Relaxed surfaces of BiAu2Al3 (P-3m1)

Miller indices refer to the conventional cell with roughly a = 4.3 Å, c = 15.6 Å. A slab's termination, or an adsorbate's site, needn't be the most stable one. Unless it was free, the lattice is the bulk crystal's, which may come from another functional.

A (0001) slab (6 Al, 4 Au and 2 Bi atoms), relaxed in RPBE:
12
Lattice="4.2763 0 0 -2.1381 3.7034 0 0 0 27.827" pbc="T T F"
Bi 0 2.469 7.201
Au 0 0 8.716
Al 2.138 1.234 9.483
Al 0 0 11.297
Au 2.138 1.234 12.149
Al 0 2.469 13.028
Al 2.138 1.234 14.799
Au 0 2.469 15.678
Al 0 0 16.53
Al 0 2.469 18.344
Au 0 0 19.111
Bi 2.138 1.234 20.626

A (0001) slab with O added as an adsorbate (18 Al, 12 Au, 6 Bi and 1 O atoms), relaxed in RPBE with the first 18 atoms held:
37
Lattice="0 7.4067 0 -6.4144 3.7034 0 0 0 27.827" pbc="T T F"
Bi -4.276 2.469 5.951
Bi 0 2.469 5.951
Bi -2.138 6.172 5.951
Au 0 0 7.466
Au -2.138 3.703 7.466
Au -4.276 7.407 7.466
Al -2.138 1.234 8.233
Al -4.276 4.938 8.233
Al 0 4.938 8.233
Al 0 0 10.047
Al -2.138 3.703 10.047
Al -4.276 7.407 10.047
Au -2.138 1.234 10.899
Au -4.276 4.938 10.899
Au 0 4.938 10.899
Al -4.276 2.469 11.778
Al 0 2.469 11.778
Al -2.138 6.172 11.778
Al -4.27 4.934 13.551
Al 0 4.946 13.551
Al -2.145 8.637 13.551
Au -4.276 2.469 14.415
Au -2.138 6.172 14.415
Au 0 2.469 14.461
Al -2.172 3.723 15.31
Al -4.243 7.426 15.309
Al 0 7.369 15.309
Al -4.279 2.472 17.094
Al -0.002 2.47 17.074
Al -2.142 6.173 17.094
Au -0.006 0.011 17.894
Au -2.133 3.7 17.896
Au -4.289 7.406 17.894
Bi -1.836 1.413 19.66
Bi -0.004 4.587 19.66
Bi -4.582 5.114 19.655
O -0.005 2.472 20.58

A (0001) slab with O added as an adsorbate (18 Al, 12 Au, 6 Bi and 1 O atoms), relaxed in RPBE with the first 18 atoms held:
37
Lattice="0 7.4067 0 -6.4144 3.7034 0 0 0 27.827" pbc="T T F"
Bi -4.276 2.469 5.951
Bi 0 2.469 5.951
Bi -2.138 6.172 5.951
Au 0 0 7.466
Au -2.138 3.703 7.466
Au -4.276 7.407 7.466
Al -2.138 1.234 8.233
Al -4.276 4.938 8.233
Al 0 4.938 8.233
Al 0 0 10.047
Al -2.138 3.703 10.047
Al -4.276 7.407 10.047
Au -2.138 1.234 10.899
Au -4.276 4.938 10.899
Au 0 4.938 10.899
Al -4.276 2.469 11.778
Al 0 2.469 11.778
Al -2.138 6.172 11.778
Al -4.272 4.923 13.549
Al -2.149 8.645 13.555
Al -6.395 8.654 13.56
Au -6.408 6.165 14.361
Au -2.146 6.168 14.444
Au -4.261 2.484 14.501
Al -6.396 3.709 15.297
Al -2.103 3.654 15.317
Al -4.312 7.427 15.294
Al -6.28 6.085 16.946
Al -2.189 6.063 17.028
Al -4.229 2.469 17.267
Au -0.23 7.411 17.84
Au -1.779 3.707 17.89
Au -4.237 7.329 17.878
O -4.32 3.11 18.939
Bi -3.902 5.181 19.821
Bi -2.289 8.402 19.753
Bi -0.786 5.561 20.057

A (0001) slab with O added as an adsorbate (18 Al, 12 Au, 6 Bi and 1 O atoms), relaxed in RPBE with the first 18 atoms held:
37
Lattice="0 7.4067 0 -6.4144 3.7034 0 0 0 27.827" pbc="T T F"
Bi -4.276 2.469 5.951
Bi 0 2.469 5.951
Bi -2.138 6.172 5.951
Au 0 0 7.466
Au -2.138 3.703 7.466
Au -4.276 7.407 7.466
Al -2.138 1.234 8.233
Al -4.276 4.938 8.233
Al 0 4.938 8.233
Al 0 0 10.047
Al -2.138 3.703 10.047
Al -4.276 7.407 10.047
Au -2.138 1.234 10.899
Au -4.276 4.938 10.899
Au 0 4.938 10.899
Al -4.276 2.469 11.778
Al 0 2.469 11.778
Al -2.138 6.172 11.778
Al -2.134 1.237 13.561
Al -4.28 4.94 13.561
Al 0 4.933 13.561
Au -4.276 2.469 14.405
Au -2.138 6.172 14.405
Au 0 2.469 14.475
Al 0 0.003 15.251
Al -2.135 3.702 15.251
Al -4.279 7.405 15.251
Al -4.276 2.469 17.036
Al -2.138 6.172 17.036
Al 0 2.469 17.268
Au -2.237 3.76 17.814
Au 0 7.293 17.814
Au -4.178 7.464 17.814
O 0 2.469 19.14
Bi -2.133 1.237 19.522
Bi -4.281 4.941 19.522
Bi 0 4.932 19.522

A (0001) slab (18 Al, 12 Au and 6 Bi atoms), relaxed in RPBE with the first 18 atoms held:
36
Lattice="0 7.4067 0 -6.4144 3.7034 0 0 0 27.827" pbc="T T F"
Bi -4.276 2.469 5.951
Bi 0 2.469 5.951
Bi -2.138 6.172 5.951
Au 0 0 7.466
Au -2.138 3.703 7.466
Au -4.276 7.407 7.466
Al -2.138 1.234 8.233
Al -4.276 4.938 8.233
Al 0 4.938 8.233
Al 0 0 10.047
Al -2.138 3.703 10.047
Al -4.276 7.407 10.047
Au -2.138 1.234 10.899
Au -4.276 4.938 10.899
Au 0 4.938 10.899
Al -4.276 2.469 11.778
Al 0 2.469 11.778
Al -2.138 6.172 11.778
Al -2.138 1.237 13.564
Al -4.276 4.94 13.565
Al 0 4.94 13.565
Au -4.276 2.47 14.434
Au -6.414 6.175 14.433
Au -2.137 6.174 14.432
Al 0 0.002 15.282
Al -2.138 3.705 15.282
Al -4.274 7.406 15.285
Al -4.275 2.472 17.088
Al -6.412 6.175 17.088
Al -2.138 6.172 17.089
Au -6.413 3.704 17.863
Au -2.135 3.703 17.865
Au -4.27 7.407 17.865
Bi -2.136 1.238 19.391
Bi -4.273 4.936 19.389
Bi -6.407 8.641 19.386
